Cubic Mg4OsN4 from first principles

Mg4OsN4 was derived from Mg4ReN4 (P-43m; itself a randomly generated crystal) by replacing Re by Os.

We optimised the atoms and lattice with plane-wave PBEsol in VASP, keeping the symmetry. We then ran r2SCAN (VASP) and LDA (GPAW) on the result. For comparison we relaxed it with the machine-learned potential PET-OMat-S.

Computing times, on virtual CPUs of a shared server
Method | k-points | One run
PBEsol (VASP) | 7×7×7 | not given
LDA (GPAW) | 7×7×7 | 2.8 min on 2 CPUs
r2SCAN (VASP) | 7×7×7 | not given
PET-OMat-S | n/a | under 1 s on 1 CPU
One run is the wall time to compute the 9-atom cell from scratch, at fixed geometry with those k-points, plus any analysis of its bands, orbitals and charges, which differs between methods.

The density of states is a broadened average over interpolated bands, and can be 20% or more from the value at the Fermi level itself. Bulk Mg4OsN4 was computed with parallel spins. At its relaxed geometry under PBEsol, one antiparallel start ends within 15 meV per magnetic atom, so the true order is left open.

The crystal is cubic, P-43m (No. 215), with a = 4.818 Å. Its sites are N 4e (0.256, 0.256, 0.256); Mg 3d (0, 0, 1/2), 1a (0, 0, 0); Os 1b (1/2, 1/2, 1/2).

Property | Method and value
Formation energy (eV/atom) | PBEsol gives 0.083, PET-OMat-S gives 0.069
Spin moment per atom (μB) | PBEsol gives 0.19, r2SCAN gives 0.22, LDA gives 0.00
Volume per atom (Å³) | PBEsol gives 12.43, PET-OMat-S gives 12.73
Bulk modulus (GPa) | PET-OMat-S gives 128
Density of states at E_F (states/eV per atom) | PBEsol gives 0.60, r2SCAN gives 0.44, LDA gives 0.84

It has no band gap in PBEsol, and the states at the Fermi level are mainly Os d. With 9×9×9 k-points in place of 7×7×7, PBEsol gives a spin moment per atom of 0.16 μB.

At 0 K, PET-OMat-S finds no imaginary vibration in a supercell of 72 atoms. In PBEsol it is unstable against its elements.